Relaxed surfaces of TbInGe2O7 (C2/c)

Miller indices refer to the conventional cell with roughly a = 6.9 Å, b = 8.9 Å, c = 9.9 Å, beta = 101.8°. A slab's termination, or an adsorbate's site, needn't be the most stable one. Unless it was free, the lattice is the bulk crystal's, which may come from another functional.

A (110) slab (8 Ge, 4 In, 28 O and 4 Tb atoms), relaxed in r2SCAN with the first 18 atoms held:
44
Lattice="5.6648 0 0 -1.2866 9.7981 0 0 0 25.1137" pbc="T T F"
O 1.04 8.306 10.364
Ge 0.425 4.245 11.067
Ge -0.303 9.133 11.132
Tb 3.207 2.169 11.478
In 2.477 7.057 11.544
O 1.534 0.727 12.029
O 5.15 3.119 12.029
O 0.909 5.629 12.015
O 4.345 8.01 12.014
O 4.243 0.853 13.099
O 2.015 3.234 13.099
O 3.438 5.745 13.085
O 1.39 8.136 13.084
In 0.447 1.807 13.57
Tb -0.283 6.694 13.635
Ge 2.498 4.618 14.046
Ge 1.94 9.529 13.982
O 1.884 0.557 14.75
O 3.084 4.566 7.616
O 2.722 9.395 7.599
O 0.492 1.749 7.755
O -0.337 6.565 7.929
In 2.078 2.913 8.302
Tb 1.472 7.748 8.305
Ge 4.888 0.788 8.501
Ge 4.119 5.559 8.643
O 3.595 1.776 9.246
O 2.904 6.577 9.497
O 4.849 4.534 9.862
O 4.282 9.744 9.899
O 1.792 3.511 10.294
O 1.132 5.353 14.82
O 3.02 8.917 15.215
O 3.739 4.329 15.251
O 0.019 2.287 15.617
O -0.672 7.087 15.868
Ge 4.47 3.304 16.471
Ge 3.7 8.076 16.613
Tb 1.451 1.116 16.808
In 0.845 5.95 16.811
O 3.26 2.298 17.184
O 2.432 7.114 17.359
O -0.161 4.298 17.498
O -1.086 9.266 17.515

A (134) slab (24 Ge, 12 In, 84 O and 12 Tb atoms), relaxed in r2SCAN with the first 44 atoms held:
132
Lattice="11.2911 0 0 -4.7014 15.2666 0 0 0 24.7993" pbc="T T F"
O -0.209 11.149 11.164
O 6.867 2.922 11.266
O 2.193 3.403 11.269
O 9.581 3.359 11.292
O 4.507 10.539 11.28
O 7.378 11.05 11.258
In 7.895 4.829 11.421
Ge 7.003 9.345 11.416
Tb 5.588 12.54 11.358
O 10.877 0.878 11.531
Ge 9.311 1.636 11.479
O 8.526 8.511 11.531
Ge 1.151 0.12 11.584
Ge -1.242 7.677 11.646
In -2.134 12.193 11.641
Tb 0.173 4.482 11.705
O -1.616 5.972 11.804
O 1.254 6.484 11.783
O 3.568 13.619 11.793
O -3.819 13.664 11.77
O -1.106 14.101 11.796
O 5.971 5.873 11.898
O 6.127 9.022 12.901
O 1.913 0.794 13.003
O 4.626 1.231 13.029
O 8.53 1.276 13.006
O -0.447 8.411 13.017
O 2.423 8.923 12.995
Tb 0.634 10.413 13.095
In 2.941 2.702 13.158
Ge 2.049 7.217 13.153
Ge -0.344 14.774 13.216
O 3.572 6.383 13.268
Ge 2.787 13.259 13.321
O 1.221 14.017 13.268
Tb 6.51 2.354 13.442
Ge 5.095 5.55 13.383
In 4.203 10.065 13.378
O 4.72 3.844 13.541
O 7.591 4.356 13.52
O -1.386 11.491 13.53
O 2.517 11.536 13.507
O 5.231 11.973 13.533
O 1.016 3.745 13.635
O -0.982 3.821 7.426
O 3.934 15.192 7.424
O -3.224 11.307 7.535
O 6.654 13.518 7.553
O -1.897 6.406 7.69
O 0.624 6.792 7.722
O -2.095 14.512 7.679
O 6.135 6.97 7.755
Tb 8.987 2.122 8.003
Ge -0.448 5.339 8.024
Tb -0.794 8.606 8.125
Ge -3.017 12.96 8.057
Ge 5.363 14.53 8.14
In 1.593 1.056 8.234
O 8.286 8.596 8.212
O 2.182 2.973 8.292
Ge 7.776 6.861 8.271
In 6.683 9.936 8.28
O -0.025 10.589 8.299
O 10.892 0.843 8.356
O 6.995 2.802 8.413
O 4.703 10.411 8.445
O 3.342 5.33 9.539
O 1.078 13.099 9.491
O 4.773 13.595 9.511
O 0.318 5.061 9.584
O -2.136 12.805 9.582
Ge 3.001 3.602 9.705
O 7.466 5.906 9.708
In 1.669 6.794 9.688
Ge 0.703 11.359 9.651
Tb -0.693 14.583 9.657
Ge 6.163 2.235 9.801
O 4.442 2.606 9.826
Tb 5.22 6.611 9.813
O 3.417 8.076 9.793
Ge 3.778 9.831 9.83
O 5.941 0.467 9.885
In 2.828 14.354 9.92
O 8.572 1.04 10.019
O 6.182 8.708 10.023
O 2.189 10.526 10.019
O -0.335 8.004 10.147
O 2.116 0.508 10.183
O -1.309 14.387 14.617
O 1.142 6.891 14.653
O 9.909 4.369 14.781
O 5.916 6.187 14.776
O 3.526 13.855 14.78
In 9.27 0.541 14.88
O 6.157 14.428 14.914
Ge 8.32 5.064 14.97
O 8.681 6.819 15.007
Tb 6.878 8.283 14.987
O -3.635 12.289 14.973
Ge 5.935 12.66 14.998
Tb 1.5 0.312 15.142
Ge 0.104 3.536 15.148
In -0.862 8.101 15.111
O 4.632 8.988 15.092
Ge -2.194 11.293 15.094
O 2.943 2.09 15.218
O 0.489 9.833 15.215
O 7.325 1.3 15.288
O -0.271 1.796 15.309
O -2.536 9.565 15.26
O 7.395 4.483 16.354
O 5.103 12.093 16.386
O 1.206 14.052 16.443
O 0.832 4.306 16.501
In 5.415 4.959 16.519
Ge 4.322 8.034 16.529
O -1.375 11.922 16.507
O 3.812 6.299 16.588
In -0.786 13.839 16.565
Ge 6.735 0.365 16.659
Ge 3.824 1.934 16.742
Tb 1.6 6.288 16.674
Ge 1.255 9.556 16.775
Tb 3.111 12.772 16.796
O 5.963 7.925 17.045
O 2.902 0.382 17.121
O 0.183 8.103 17.078
O 2.704 8.489 17.109
O 5.444 1.377 17.247
O 4.031 3.588 17.264
O 1.789 11.074 17.373
O 3.463 14.969 17.375

A (10-1) slab (16 Ge, 8 In, 56 O and 8 Tb atoms), relaxed in r2SCAN with the first 34 atoms held:
88
Lattice="8.9812 0 0 0 10.7798 0 0 0 27.7507" pbc="T T F"
O 4.502 2.509 12.092
O 8.969 7.899 12.092
Ge 4.544 4.253 12.173
Ge 8.928 9.643 12.173
Tb 2.695 1.146 12.329
In 6.177 1.146 12.329
Tb 1.796 6.536 12.329
In 7.295 6.536 12.329
Ge 8.928 3.429 12.485
Ge 4.544 8.819 12.485
O 8.969 5.172 12.566
O 4.502 10.562 12.566
O 7.475 2.672 13.109
O 5.997 8.062 13.109
O 1.386 2.729 13.202
O 3.104 8.119 13.202
O 4.491 4.609 13.875
O 0 9.999 13.875
O 5.877 1.099 14.549
O 7.595 6.489 14.549
O 2.984 1.156 14.642
O 1.507 6.546 14.642
O 0.012 4.046 15.185
O 4.479 9.436 15.185
Ge 4.437 0.399 15.266
Ge 0.054 5.789 15.266
In 1.686 2.682 15.422
Tb 7.185 2.682 15.422
In 2.804 8.072 15.422
Tb 6.286 8.072 15.422
Ge 4.437 4.965 15.578
Ge 0.054 10.355 15.578
O 0.012 1.319 15.658
O 4.479 6.709 15.658
O 8.162 6.316 7.937
O 2.944 9.057 8.458
O 1.606 3.586 8.583
O 4.344 6.459 8.744
O 5.779 9.045 8.67
O 0.188 0.995 8.774
O 7.612 3.424 8.793
Tb 6.476 5.258 9.018
Ge 4.323 8.221 9.114
Ge 0.181 2.777 9.164
O 4.53 3.706 9.208
O 8.951 8.97 9.214
Tb 7.265 10.426 9.24
In 2.761 5.113 9.29
Ge 8.825 7.183 9.265
In 1.672 10.353 9.312
Ge 4.479 2.154 9.9
O 3.067 1.192 10.045
O 1.35 6.548 9.994
O 5.931 1.262 10.142
O 7.401 6.803 10.297
O 0.292 2.666 10.94
O 4.179 8.185 10.884
O 3.077 4.878 11.454
O 5.979 4.95 11.483
O 1.383 10.345 11.453
O 7.496 10.412 11.501
O 3.006 4.196 16.249
O 5.873 4.263 16.298
O 1.488 9.658 16.268
O 7.568 9.73 16.297
O 4.782 1.162 16.811
O 8.67 6.423 16.867
O 2.911 7.805 17.454
O 1.44 2.566 17.609
O 7.557 2.636 17.705
O 5.841 8.06 17.757
Ge 8.97 1.674 17.851
In 6.163 4.255 18.439
O 0.039 0.122 18.542
Tb 2.775 4.182 18.51
O 4.461 5.638 18.537
Ge 4.334 7.425 18.486
In 7.251 9.495 18.461
Ge 4.672 1.051 18.587
Ge 8.814 6.387 18.637
Tb 1.985 9.35 18.733
O 3.122 0.405 18.957
O 4.679 2.833 18.977
O 8.835 8.149 19.006
O 1.288 5.563 19.08
O 6.097 0.242 19.168
O 7.434 5.551 19.292
O 3.671 8.292 19.813

A (112) slab (16 Ge, 8 In, 56 O and 8 Tb atoms), relaxed in r2SCAN with the first 40 atoms held:
88
Lattice="5.6648 0 0 1.6227 15.8915 0 0 0 27.8538" pbc="T T F"
O 3.167 6.629 11.516
Tb 4.662 4.842 11.599
In 5.386 12.735 11.639
O 3.949 14.454 11.621
Ge 4.681 1.352 11.782
Ge 5.408 9.246 11.821
O 5.698 2.776 11.896
O 6.347 10.726 11.88
O 0 0 12.264
O 0.811 7.946 12.264
O 0.94 5.166 12.648
O 1.59 13.116 12.632
Ge 1.88 6.646 12.706
Ge 2.606 14.539 12.746
O 3.339 1.437 12.907
In 1.901 3.156 12.888
Tb 2.626 11.049 12.929
O 4.121 9.262 13.012
O 3.469 4.524 13.512
O 4.299 12.482 13.503
O 2.364 7.018 14.342
O 3.156 14.953 14.351
O 1.712 2.28 14.842
Tb 3.207 0.494 14.925
O 2.494 10.105 14.947
In 3.932 8.386 14.965
Ge 3.953 4.897 15.147
Ge 4.849 12.895 15.108
O 4.893 6.377 15.206
O 5.866 14.318 15.222
O 5.022 3.597 15.59
O 5.833 11.543 15.59
O 5.15 0.817 15.974
Ge 0.425 2.297 16.032
O 5.8 8.767 15.958
Ge 1.152 10.191 16.072
O 3.507 12.98 16.233
In 2.069 14.699 16.214
O 2.666 4.914 16.338
Tb 1.171 6.7 16.255
O 5.236 7.397 7.782
O 6.037 15.488 7.857
O 4.349 11.071 8.064
Tb 5.89 9.638 8.346
O 4.157 3.367 8.366
O 1.478 2.43 8.476
In 5.253 1.65 8.575
O 2.161 5.323 8.573
Ge 0.837 6.516 8.671
O 2.932 13.495 8.662
Ge 7.12 14.481 8.85
O 1.888 7.93 8.9
O 1.645 11.017 8.946
Ge 2.584 3.593 9.096
Ge 3.189 11.713 9.15
O 0.682 0.011 9.463
In 3.718 7.249 9.506
Tb 4.356 15.319 9.571
O 5.93 13.69 9.848
O 5.396 5.967 9.913
O 3.971 1.126 10.222
O 4.835 8.95 10.189
O 2.824 3.679 10.855
O 3.694 11.645 10.854
O 3.009 7.864 16.999
O 3.761 15.789 16.999
O 1.862 10.417 17.632
O 0.998 2.593 17.665
O 6.101 5.576 17.941
O 1.526 13.744 18.006
In 2.114 4.294 18.348
Tb 3.099 12.115 18.282
O 5.151 11.532 18.391
Ge 4.267 15.721 18.704
Ge 3.249 7.95 18.758
O 4.187 0.526 18.908
O 3.945 3.613 18.954
Ge 6 12.953 19.004
Ge 4.995 5.027 19.182
O 4.523 13.94 19.192
O 3.672 6.22 19.281
In 6.245 9.893 19.279
O 4.354 9.112 19.378
Tb 5.608 1.904 19.508
O 1.676 8.175 19.488
O 1.484 0.472 19.79
O 1.419 11.946 19.997
O 0.597 4.146 20.072

A (11-2) slab (12 Ge, 6 In, 42 O and 6 Tb atoms), relaxed in r2SCAN with the first 24 atoms held:
66
Lattice="5.6648 0 0 1.4689 13.3888 0 0 0 27.2232" pbc="T T F"
O 4.853 0.892 11.638
O 2.756 7.587 11.638
O 0.741 3.062 12.326
O 4.289 9.766 12.336
Tb 5.213 4.998 12.427
In 3.202 11.646 12.379
Ge 0.257 1.478 12.88
O 3.27 3.992 12.866
Ge 3.739 8.218 12.927
O 1.334 10.703 12.869
O 1.544 0.297 13.03
O 5.082 7.109 13.138
O 4.639 11.857 14.085
O 1.043 5.281 14.193
Ge 2.33 4.1 14.343
Ge 5.982 10.749 14.296
O 4.982 1.586 14.357
O 2.722 8.264 14.354
Tb 3.039 0.58 14.796
In 0.854 7.321 14.844
O 1.847 2.517 14.897
O 5.432 9.201 14.887
O 3.399 4.686 15.585
O 1.301 11.38 15.585
O 3.052 12.186 7.936
O 5.429 5.971 8.268
O 4.439 0.424 8.907
O 2.654 6.849 8.928
In 4.476 7.732 8.934
O 1.554 9.668 8.947
Tb 0.872 0.506 8.99
Ge 2.841 10.809 8.965
O 0.928 3.195 9.119
O 4.314 9.805 9.16
Ge 5.617 4.618 9.305
Ge 1.711 7.046 10.333
O 4.236 4.36 10.394
O 2.193 11.783 10.426
Ge 3.739 0.295 10.468
O 2.342 1.36 10.472
O 5.86 7.884 10.514
O 1.115 5.335 10.711
Tb 6.022 10.245 10.733
In 2.358 3.42 10.885
O 4.792 12.087 10.963
O 1.342 0.136 16.195
In 5.871 2.018 16.341
Tb 3.709 8.793 16.368
O 5.033 6.836 16.54
O 1.762 7.856 16.808
Ge 2.341 12.012 16.847
O 3.984 1.175 16.86
Ge 4.396 5.139 16.948
O 3.752 10.934 16.877
O 5.786 4.105 17.039
O 1.408 2.072 18.027
Ge 6.144 7.534 17.98
O 3.312 5.4 18.221
O 5.216 9.038 18.173
In 5.239 11.348 18.273
O 1.532 11.743 18.347
Ge 3.013 1.329 18.383
Tb 1.716 4.148 18.834
O 4.325 13.048 18.936
O 6.323 6.251 19.058
O 3.433 2.697 19.364

A (010) slab (12 Ge, 6 In, 42 O and 6 Tb atoms), relaxed in r2SCAN:
66
Lattice="6.9065 0 0 -2.1106 9.6542 0 0 0 27.9527" pbc="T T F"
O 1.297 1.213 7.864
Tb -0.528 2.414 7.873
O 4.554 3.614 7.864
O 0.138 6.158 7.922
O 3.602 8.323 7.922
In -1.583 7.241 8.142
O 2.398 4.965 9.146
O 1.343 9.516 9.146
Ge 1.819 0.46 9.321
Ge 4.032 4.367 9.321
Ge 0.721 5.355 9.389
Ge 3.019 9.127 9.389
O 5.83 1.105 9.501
O 0.021 3.722 9.501
O 4.884 5.874 9.663
O -1.144 8.608 9.663
O 1.521 1.435 10.766
O 4.331 3.392 10.766
O 0.525 6.26 10.891
O 3.216 8.221 10.891
In -0.528 2.414 11.153
Tb -1.583 7.241 11.374
Tb 2.926 2.414 12.175
In 1.87 7.241 12.251
O 5.01 1.401 12.451
O 0.841 3.426 12.451
O 3.814 6.217 12.627
O -0.073 8.264 12.627
Ge 5.218 0.437 13.9
Ge 0.633 4.39 13.9
O 1.464 5.92 13.945
O 2.276 8.562 13.945
O 0 0 13.976
O 2.519 1.093 14.008
O 3.332 3.735 14.008
O -1.055 4.827 13.976
Ge 4.163 5.264 14.052
Ge -0.422 9.217 14.052
O 4.869 1.39 15.325
O 0.982 3.437 15.325
O 3.955 6.228 15.502
O -0.214 8.253 15.502
In 2.926 2.414 15.702
Tb 1.87 7.241 15.777
Tb -0.528 2.414 16.579
In -1.583 7.241 16.8
O 1.58 1.433 17.062
O 4.271 3.394 17.062
O 0.465 6.262 17.187
O 3.275 8.219 17.187
O 5.939 1.047 18.29
O -0.088 3.781 18.29
O 4.775 5.933 18.452
O -1.034 8.549 18.452
Ge 1.777 0.528 18.564
Ge 4.075 4.3 18.564
Ge 0.764 5.287 18.632
Ge 2.977 9.194 18.632
O 3.453 0.138 18.807
O 2.398 4.689 18.807
In -0.528 2.414 19.81
O 1.194 1.331 20.031
O 4.657 3.496 20.031
O 0.242 6.04 20.089
Tb -1.583 7.241 20.08
O 3.499 8.442 20.089

A (130) slab (16 Ge, 8 In, 56 O and 8 Tb atoms), relaxed in r2SCAN with the first 38 atoms held:
88
Lattice="9.8822 0 0 2.2126 11.0722 0 0 0 25.8048" pbc="T T F"
O 3.91 2.865 10.791
O 10.326 10.255 10.809
O 8.838 2.815 10.945
Ge 1.525 6.301 10.856
Ge 6.466 6.344 10.954
Tb 2.471 1.093 11.261
In 7.412 1.137 11.361
O 5.679 4.905 11.534
O 10.62 4.905 11.534
In 3.946 8.673 11.707
Tb 8.887 8.717 11.807
Ge 4.891 3.466 12.114
O 2.519 6.995 12.123
Ge 9.832 3.509 12.212
O 7.447 6.945 12.277
O 3.244 10.628 12.26
O 8.198 10.776 12.326
O 1.259 2.437 12.642
O 6.2 2.428 12.62
O 3.682 1.215 13.184
O 8.623 1.205 13.163
O 3.897 3.939 13.479
O 8.851 4.087 13.545
O 4.648 7.77 13.527
Ge 0.05 0.133 13.593
Ge 4.991 0.177 13.691
O 9.575 7.72 13.682
Tb 3.208 5.998 13.997
In 8.149 6.042 14.097
O 6.416 9.81 14.271
O 11.357 9.81 14.271
In 2.471 2.505 14.444
Tb 7.412 2.55 14.544
O 1.044 0.828 14.86
Ge 5.628 8.371 14.851
Ge 10.57 8.414 14.948
O 5.972 0.777 15.014
O 1.769 4.46 14.996
O 8.448 6.423 7.208
O 4.244 2.523 7.834
Tb 7.305 4.843 7.967
O 5.524 8.711 7.998
O 8.87 3.254 8.142
O 10.553 9.239 8.12
O 4.938 5.279 8.283
O 7.09 10.908 8.393
Tb 4.062 7.272 8.546
In 9.157 7.719 8.521
Ge 5.213 1.461 8.71
In 3.388 3.994 9.054
O 9.826 0.589 9.274
Ge 9.759 2.379 9.289
Ge 6.341 9.527 9.257
O 2.428 5.819 9.434
Ge 11.403 9.976 9.447
O 6.583 1.913 9.578
O 1.594 2.651 9.594
O 7.584 5.865 9.757
O 7.758 8.684 9.847
O 2.875 8.89 9.824
O 10.152 7.418 10.409
O 5.142 7.393 10.486
O 5.443 10.188 10.621
O 6.652 4.527 15.183
O 6.953 7.322 15.319
O 1.943 7.297 15.395
O 9.22 5.825 15.981
O 4.337 6.03 15.957
O 4.511 8.85 16.047
O 8.288 0.992 16.211
O 3.3 1.729 16.227
Ge 10.574 4.739 16.358
O 9.667 8.896 16.37
Ge 10.005 1.264 16.515
O 9.938 3.053 16.531
Ge 5.754 5.188 16.548
In 8.707 10.721 16.751
Ge 4.669 2.181 17.095
In 2.938 6.996 17.284
Tb 8.032 7.443 17.259
O 5.005 3.807 17.411
O 7.157 9.435 17.522
O 1.012 0.388 17.663
O 1.542 5.475 17.685
O 6.571 6.004 17.806
Tb 4.79 9.872 17.838
O 5.638 1.12 17.971
O 3.647 8.291 18.597
